Relaxed structures: Pnma Ni2Si(100) on Fm-3m Li3Sb(100)

4 cells of Ni2Si(100) on 5 of Li3Sb(100), with [021] along [01-3]; the film is strained by +4.3% and −1.4% in the plane and −1.0% along its normal. The learned potential PET-MAD placed the film on the substrate, for up to three pairs of terminations. DFT then relaxed up to 6 Å on each side of the interface, with the rest of the substrate held and the rest of the film rigid, and the same atoms of each slab alone.

The interface (105 Li, 80 Ni, 35 Sb and 40 Si atoms), relaxed in r2SCAN+rVV10:
260
Lattice="4.6144 9.2287 0 -9.2287 4.6144 0 0 0 48" pbc="T T F"
Li 0.005 2.277 6.735
Li -4.61 6.891 6.735
Li 0.005 6.891 6.735
Li -4.61 11.506 6.735
Li 0.005 11.506 6.735
Sb -2.305 2.324 8.116
Sb -6.919 6.938 8.116
Sb -2.305 6.938 8.116
Sb 2.309 6.938 8.116
Sb -2.305 11.552 8.116
Li -4.61 4.6 8.424
Li 0.004 4.6 8.424
Li -4.61 9.214 8.424
Li 0.004 9.214 8.424
Li -4.61 13.829 8.424
Li 0.002 2.304 9.81
Li -6.918 4.622 9.772
Li -2.304 4.622 9.772
Li 2.311 4.622 9.772
Li -4.612 6.919 9.81
Li 0.002 6.919 9.81
Li -2.304 9.237 9.772
Li 2.311 9.237 9.772
Li -4.612 11.533 9.81
Li 0.002 11.533 9.81
Sb -0.002 0 11.415
Li -2.305 2.307 11.392
Sb -4.617 4.614 11.415
Sb -0.002 4.614 11.415
Li -6.92 6.921 11.392
Li -2.305 6.921 11.392
Li 2.309 6.921 11.392
Sb -4.617 9.229 11.415
Sb -0.002 9.229 11.415
Li -2.305 11.536 11.392
Li -4.614 2.307 13.001
Li 0 2.307 13.001
Li -6.921 4.614 13.001
Li -2.307 4.614 13.001
Li 2.307 4.614 13.001
Li -4.614 6.921 13.001
Li 0 6.922 13.001
Li -2.307 9.229 13.001
Li 2.307 9.229 13.001
Li -4.614 11.536 13.001
Li 0 0 14.632
Sb -2.307 2.307 14.632
Li -4.614 4.614 14.632
Li 0 4.614 14.632
Sb -6.921 6.921 14.632
Sb -2.307 6.922 14.632
Sb 2.307 6.922 14.632
Li -4.614 9.229 14.632
Li 0 9.229 14.632
Sb -2.307 11.536 14.632
Li -4.614 2.307 16.264
Li 0 2.307 16.264
Li -6.921 4.614 16.264
Li -2.307 4.614 16.264
Li 2.307 4.614 16.264
Li -4.614 6.921 16.264
Li 0 6.922 16.264
Li -2.307 9.229 16.264
Li 2.307 9.229 16.264
Li -4.614 11.536 16.264
Sb 0 0 17.895
Li -2.307 2.307 17.895
Sb -4.614 4.614 17.895
Sb 0 4.614 17.895
Li -6.921 6.921 17.895
Li -2.307 6.922 17.895
Li 2.307 6.922 17.895
Sb -4.614 9.229 17.895
Sb 0 9.229 17.895
Li -2.307 11.536 17.895
Li -4.614 2.307 19.526
Li 0 2.307 19.526
Li -6.921 4.614 19.526
Li -2.307 4.614 19.526
Li 2.307 4.614 19.526
Li -4.614 6.921 19.526
Li 0 6.922 19.526
Li -2.307 9.229 19.526
Li 2.307 9.229 19.526
Li -4.614 11.536 19.526
Li 0 0 21.158
Sb -2.307 2.307 21.158
Li -4.614 4.614 21.158
Li 0 4.614 21.158
Sb -6.921 6.921 21.158
Sb -2.307 6.922 21.158
Sb 2.307 6.922 21.158
Li -4.614 9.229 21.158
Li 0 9.229 21.158
Sb -2.307 11.536 21.158
Li -4.614 2.307 22.789
Li 0 2.307 22.789
Li -6.921 4.614 22.789
Li -2.307 4.614 22.789
Li 2.307 4.614 22.789
Li -4.614 6.921 22.789
Li 0 6.922 22.789
Li -2.307 9.229 22.789
Li 2.307 9.229 22.789
Li -4.614 11.536 22.789
Li -7.027 6.997 24.274
Li -2.227 11.624 24.253
Li -2.326 2.279 24.436
Sb -4.623 4.594 24.386
Sb 0.059 4.653 24.365
Li -2.288 6.929 24.352
Li 2.305 6.907 24.407
Sb -4.658 9.19 24.396
Sb -0.045 9.184 24.412
Sb -4.588 13.825 24.45
Li -2.182 4.646 25.916
Li -4.807 6.873 26.018
Li -2.4 9.201 25.985
Li -4.445 11.376 26.017
Li -0.037 2.436 26.102
Li -6.809 4.758 26.066
Li -0.016 11.412 26.068
Li 2.146 9.257 26.19
Li 2.218 4.619 26.254
Li 0.02 6.886 26.312
Li -4.45 13.596 27.382
Sb -2.366 2.39 27.492
Sb -2.586 6.851 27.593
Li -4.082 4.455 27.703
Sb 2.66 6.998 27.669
Sb -7.194 6.996 27.849
Sb -2.037 11.841 27.85
Li -4.789 8.539 28.268
Li -1.371 9.059 28.392
Li -1.295 4.757 28.672
Li -0.377 1.549 28.931
Li -4.326 11.419 28.96
Li 0.136 11.102 29.217
Li -5.883 5.237 29.253
Li 0.9 7.778 29.341
Ni -2.239 2.725 30.113
Ni -3.479 6.202 30.082
Ni 3.422 8.403 30.124
Si -8.271 4.479 30.317
Si -1.298 6.975 30.263
Si -2.463 10.324 30.337
Si 0.006 3.503 30.413
Si 2.702 6.24 30.39
Ni -4.676 9.619 30.542
Ni -7.475 6.654 30.577
Ni -6.291 3.266 30.691
Si -3.936 4.087 30.675
Si -5.247 7.505 30.695
Si 1.781 9.823 30.747
Ni 0.512 5.66 30.821
Ni -0.557 9.1 30.81
Ni -0.612 1.341 31.399
Ni -1.766 4.849 31.381
Ni -2.884 8.254 31.419
Ni -4.028 11.738 31.46
Ni -6.699 8.963 31.747
Ni -4.153 2.115 31.809
Ni -5.327 5.522 31.766
Ni 1.637 7.796 31.834
Ni -7.729 4.749 32.491
Ni -1.899 10.537 32.542
Si -1.931 2.855 32.565
Ni 0.313 3.585 32.612
Si -3.089 6.306 32.575
Ni -0.812 7.071 32.554
Si 3.841 8.576 32.573
Si -4.094 9.793 32.749
Si -7.071 6.884 32.895
Si -5.916 3.446 32.975
Si -0.117 9.198 33.049
Si 0.987 5.732 33.062
Ni -3.706 4.182 33.211
Ni -4.869 7.67 33.169
Ni 2.099 9.947 33.208
Ni -5.973 11.028 33.216
Ni -0.132 1.49 33.832
Ni -1.328 4.98 33.836
Ni -2.439 8.433 33.844
Ni -3.564 11.913 33.846
Ni -5.925 5.379 34.241
Ni 1.052 7.668 34.27
Ni -7.05 8.783 34.267
Ni -0.111 11.15 34.265
Ni -2.317 2.708 34.868
Ni -3.487 6.168 34.864
Ni 3.459 8.47 34.864
Ni -4.634 9.618 34.936
Si -0.079 3.449 35.043
Si -8.139 4.617 35.043
Si -1.222 6.91 35.042
Si -2.365 10.379 35.037
Si -4.102 4.041 35.483
Si 2.819 6.348 35.483
Si -5.256 7.501 35.483
Si 1.665 9.809 35.483
Ni -6.347 3.286 35.642
Ni 0.575 5.593 35.642
Ni -7.501 6.747 35.642
Ni -0.579 9.054 35.642
Ni -0.68 1.31 36.248
Ni -1.833 4.771 36.248
Ni -2.987 8.232 36.248
Ni -4.141 11.692 36.248
Ni -5.339 5.548 36.676
Ni 1.582 7.856 36.676
Ni -6.493 9.009 36.676
Ni 0.429 11.316 36.676
Ni 0.311 3.579 37.272
Ni -7.764 4.732 37.272
Ni -0.842 7.039 37.272
Ni -1.996 10.5 37.272
Si -1.924 2.828 37.485
Si -3.078 6.289 37.485
Si 3.844 8.596 37.485
Si -4.232 9.75 37.485
Si -5.999 3.4 37.911
Si 0.923 5.707 37.911
Si -7.152 6.861 37.911
Si -0.231 9.168 37.911
Ni -3.734 4.153 38.088
Ni 3.188 6.46 38.088
Ni -4.887 7.614 38.088
Ni 2.034 9.921 38.088
Ni -0.137 1.506 38.656
Ni -1.291 4.967 38.656
Ni -2.444 8.428 38.656
Ni -3.598 11.888 38.656
Ni -5.838 5.377 39.023
Ni 1.083 7.684 39.023
Ni -6.992 8.837 39.023
Ni -0.07 11.145 39.023
Ni -2.359 2.689 39.732
Ni -3.513 6.15 39.732
Ni 3.409 8.457 39.732
Ni -4.666 9.611 39.732
Ni -6.383 3.272 40.276
Si -0.15 3.427 40.288
Si -8.225 4.58 40.288
Ni 0.538 5.579 40.276
Ni -7.537 6.733 40.276
Si -1.304 6.888 40.288
Ni -0.616 9.04 40.276
Si -2.457 10.348 40.288
Si -4.105 4.031 40.443
Si 2.817 6.338 40.443
Si -5.259 7.492 40.443
Si 1.663 9.799 40.443
Ni -0.742 1.306 40.969
Ni -1.896 4.767 40.969
Ni -3.049 8.227 40.969
Ni -4.203 11.688 40.969
Ni -5.633 5.444 41.322
Ni 1.289 7.752 41.322
Ni -6.787 8.905 41.322
Ni 0.135 11.212 41.322

The strained slab of Pnma Ni2Si(100) alone (80 Ni and 40 Si atoms), relaxed in r2SCAN+rVV10:
120
Lattice="4.6144 9.2287 0 -9.2287 4.6144 0 0 0 25.6" pbc="T T F"
Ni -2.222 2.738 7.304
Si 0.006 3.481 7.304
Si -8.069 4.635 7.304
Ni -3.376 6.199 7.304
Si -1.147 6.942 7.304
Ni 3.545 8.506 7.304
Ni -4.53 9.66 7.304
Si -2.301 10.403 7.304
Si -3.962 4.081 7.731
Si 2.959 6.388 7.731
Si -5.116 7.542 7.731
Si 1.806 9.849 7.731
Ni -6.23 3.325 7.816
Ni 0.691 5.632 7.816
Ni -7.384 6.786 7.816
Ni -0.463 9.093 7.816
Ni -0.476 1.398 8.318
Ni -1.63 4.858 8.318
Ni -2.784 8.319 8.318
Ni -3.937 11.78 8.318
Ni -5.346 5.543 8.794
Ni 1.576 7.85 8.794
Ni -6.499 9.004 8.794
Ni 0.422 11.311 8.794
Si -1.877 2.853 9.59
Ni 0.373 3.603 9.562
Ni -7.702 4.757 9.562
Si -3.031 6.314 9.59
Ni -0.781 7.064 9.562
Si 3.891 8.621 9.59
Si -4.184 9.775 9.59
Ni -1.934 10.525 9.562
Si -5.906 3.433 10.053
Si 1.016 5.74 10.053
Si -7.059 6.894 10.053
Si -0.138 9.201 10.053
Ni -3.665 4.18 10.204
Ni -4.818 7.641 10.204
Ni 2.103 9.948 10.204
Ni -5.972 11.102 10.204
Ni -0.138 1.51 10.807
Ni -1.292 4.97 10.807
Ni -2.446 8.431 10.807
Ni -3.599 11.892 10.807
Ni -5.869 5.369 11.266
Ni 1.052 7.676 11.266
Ni -7.023 8.829 11.266
Ni -0.101 11.137 11.266
Ni -2.296 2.712 11.871
Ni -3.45 6.172 11.871
Ni 3.472 8.479 11.871
Ni -4.603 9.633 11.871
Si -0.047 3.461 12.032
Si -8.122 4.615 12.032
Si -1.2 6.922 12.032
Si -2.354 10.383 12.032
Si -4.079 4.048 12.476
Si 2.843 6.356 12.476
Si -5.232 7.509 12.476
Si 1.689 9.816 12.476
Ni -6.323 3.294 12.634
Ni 0.598 5.601 12.634
Ni -7.477 6.755 12.634
Ni -0.555 9.062 12.634
Ni -0.656 1.318 13.241
Ni -1.81 4.779 13.241
Ni -2.963 8.239 13.241
Ni -4.117 11.7 13.241
Ni -4.162 2.095 13.669
Ni -5.316 5.556 13.669
Ni 1.606 7.864 13.669
Ni -6.469 9.017 13.669
Ni 0.335 3.587 14.265
Ni -7.74 4.74 14.265
Ni -0.819 7.047 14.265
Ni -1.972 10.508 14.265
Si -1.901 2.836 14.478
Si -3.054 6.297 14.478
Si 3.867 8.604 14.478
Si -4.208 9.758 14.478
Si -5.975 3.408 14.904
Si 0.947 5.715 14.904
Si -7.128 6.868 14.904
Si -0.207 9.176 14.904
Ni -3.71 4.161 15.081
Ni 3.211 6.468 15.081
Ni -4.864 7.622 15.081
Ni 2.058 9.929 15.081
Ni -0.114 1.514 15.648
Ni -1.267 4.974 15.648
Ni -2.421 8.435 15.648
Ni -3.574 11.896 15.648
Ni -5.815 5.384 16.016
Ni 1.107 7.692 16.016
Ni -6.968 8.845 16.016
Ni -0.047 11.152 16.016
Ni -2.335 2.697 16.725
Ni -3.489 6.158 16.725
Ni 3.432 8.465 16.725
Ni -4.643 9.619 16.725
Ni -6.36 3.28 17.269
Si -0.126 3.434 17.28
Si -8.201 4.588 17.28
Ni 0.562 5.587 17.269
Ni -7.513 6.741 17.269
Si -1.28 6.895 17.28
Ni -0.592 9.048 17.269
Si -2.434 10.356 17.28
Si -4.081 4.039 17.436
Si 2.84 6.346 17.436
Si -5.235 7.5 17.436
Si 1.687 9.807 17.436
Ni -0.718 1.314 17.962
Ni -1.872 4.774 17.962
Ni -3.026 8.235 17.962
Ni -4.179 11.696 17.962
Ni -5.609 5.452 18.315
Ni 1.312 7.759 18.315
Ni -6.763 8.913 18.315
Ni 0.159 11.22 18.315
